Tetragonal Li4SrSe2I2 from first principles

The formula and the starting structure were drawn at random, so another structure may well be more stable.

The geometry is from PBEsol (Quantum ESPRESSO, 40 Ry cutoff) under symmetry constraints. Single-point runs followed with G0W0@PBE (VASP). Values from the machine-learned potential PET-OMAD-S follow a separate relaxation.

Computing times, on virtual CPUs of a shared server
Method | k-points | One run
PBEsol (Quantum ESPRESSO) | 5×5×2 | 3.2 min on 1 CPU
mBJ (VASP) | 5×5×2 | not given
HSEsol (VASP) | 3×3×1 | not given
G0W0@PBE (VASP) | 3×3×1 | not given
PET-OMAD-S | n/a | under 1 s on 1 CPU
One run is the wall time to compute the 9-atom cell from scratch, at fixed geometry with those k-points, plus any analysis of its bands, orbitals and charges, which differs between methods.

The G0W0@PBE gap is rough, as its k-mesh is coarse. Spin-orbit coupling is left out of the properties listed below, though the crystal holds I. The formation energy's elemental references include the I2 molecule.

Band gap (eV): PBEsol gives 2.00, G0W0@PBE gives 3.85
Formation energy (eV/atom): PBEsol gives −1.375, PET-OMAD-S gives −1.370
Volume per atom (Å³): PBEsol gives 27.41, PET-OMAD-S gives 27.33
Bulk modulus (GPa): PET-OMAD-S gives 24
Harmonic-mean electron mass (m_e): PBEsol gives 0.550

In PBEsol the gap is direct; the valence edge is mainly Se p; the conduction edge is mainly Sr d. Local-orbital RPBE in the program SIESTA disagrees on the volume per atom, giving 30.73 Å³.

At 0 K, PBEsol in the program GPAW finds no imaginary vibration at the zone centre.

The crystal is tetragonal (P4/mmm). Its primitive cell in POSCAR format:
Li4SrSe2I2
1.0
3.3109 0 3.3109
3.3109 0 -3.3109
0 11.2526 0
Li Se Sr I
4 2 1 2
Direct
0 0.5 0.1668
0.5 0 0.1668
0 0.5 0.8332
0.5 0 0.8332
0.5 0.5 0.237
0.5 0.5 0.763
0.5 0.5 0.5
0 0 0
0 0 0.5